Relaxed surfaces of CdGeO3 (R-3)

Miller indices refer to the conventional cell with roughly a = 5.1 Å, c = 14.9 Å. A slab's termination, or an adsorbate's site, needn't be the most stable one. Unless it was free, the lattice is the bulk crystal's, which may come from another functional.

A (0001) slab with H added as an adsorbate (4 Cd, 4 Ge, 1 H and 12 O atoms, net moment 0.1 μB), relaxed in r2SCAN with the first 11 atoms held:
21
Lattice="5.1111 0 0 -2.5556 4.4264 0 0 0 23.3963" pbc="T T F"
Cd 0 0 6.357
O 2.036 0.018 6.845
O 4.078 1.754 6.845
O 1.553 2.655 6.845
Ge 0 2.951 7.843
Ge 2.556 1.475 7.96
O 0.947 1.707 8.98
O -1.55 2.753 8.98
O 0.604 4.393 8.98
Cd 0 0 10
Cd 0 2.951 10.896
O 1.605 0.268 11.868
O 1.99 3.06 11.885
O 4.174 1.227 11.968
Ge 2.557 1.578 12.879
Ge 0.13 0.028 13.033
O 1.057 1.3 13.998
O 3.237 2.947 13.972
O 3.579 0.203 14.14
H 3.77 0.695 14.959
Cd -0.008 2.848 15.198

A (0001) slab (4 Cd, 4 Ge and 12 O atoms), relaxed in r2SCAN with the first 11 atoms held:
20
Lattice="5.1111 0 0 -2.5556 4.4264 0 0 0 23.3963" pbc="T T F"
Cd 0 0 6.357
O 2.036 0.018 6.845
O 4.078 1.754 6.845
O 1.553 2.655 6.845
Ge 0 2.951 7.843
Ge 2.556 1.475 7.96
O 0.947 1.707 8.98
O -1.55 2.753 8.98
O 0.604 4.393 8.98
Cd 0 0 10
Cd 0 2.951 10.896
O 1.551 0.197 11.915
O 4.164 1.242 11.916
O 1.952 2.982 11.916
Ge 2.556 1.474 12.935
Ge 2.555 4.424 13.054
O 3.558 0.294 14.05
O 1.033 1.194 14.051
O 3.076 2.932 14.05
Cd 0 2.948 14.534

A (0001) slab (4 Cd, 4 Ge and 12 O atoms), relaxed in HSE06+D4 with the first 11 atoms held:
20
Lattice="5.1111 0 0 -2.5556 4.4264 0 0 0 23.3963" pbc="T T F"
Cd 0 0 6.357
O 2.036 0.018 6.845
O 4.078 1.754 6.845
O 1.553 2.655 6.845
Ge 0 2.951 7.843
Ge 2.556 1.475 7.96
O 0.947 1.707 8.98
O -1.55 2.753 8.98
O 0.604 4.393 8.98
Cd 0 0 10
Cd 0 2.951 10.896
O 1.55 0.198 11.893
O 4.164 1.243 11.893
O 1.952 2.985 11.893
Ge 2.556 1.475 12.901
Ge 0 0 13.02
O 3.553 0.289 14.006
O 1.029 1.205 14.006
O 3.085 2.933 14.006
Cd 0 2.951 14.492

A (0001) slab with H added as an adsorbate (4 Cd, 4 Ge, 1 H and 12 O atoms, net moment 1 μB), relaxed in HSE06+D4 with the first 11 atoms held:
21
Lattice="5.1111 0 0 -2.5556 4.4264 0 0 0 23.3963" pbc="T T F"
Cd 0 0 6.357
O 2.036 0.018 6.845
O 4.078 1.754 6.845
O 1.553 2.655 6.845
Ge 0 2.951 7.843
Ge 2.556 1.475 7.96
O 0.947 1.707 8.98
O -1.55 2.753 8.98
O 0.604 4.393 8.98
Cd 0 0 10
Cd 0 2.951 10.896
O 1.605 0.27 11.828
O 1.991 3.062 11.845
O 4.171 1.222 11.928
Ge 2.557 1.581 12.834
Ge 0.132 0.03 12.991
O 1.053 1.312 13.929
O 3.249 2.947 13.903
O 3.58 0.208 14.078
H 3.777 0.702 14.886
Cd -0.009 2.844 15.203
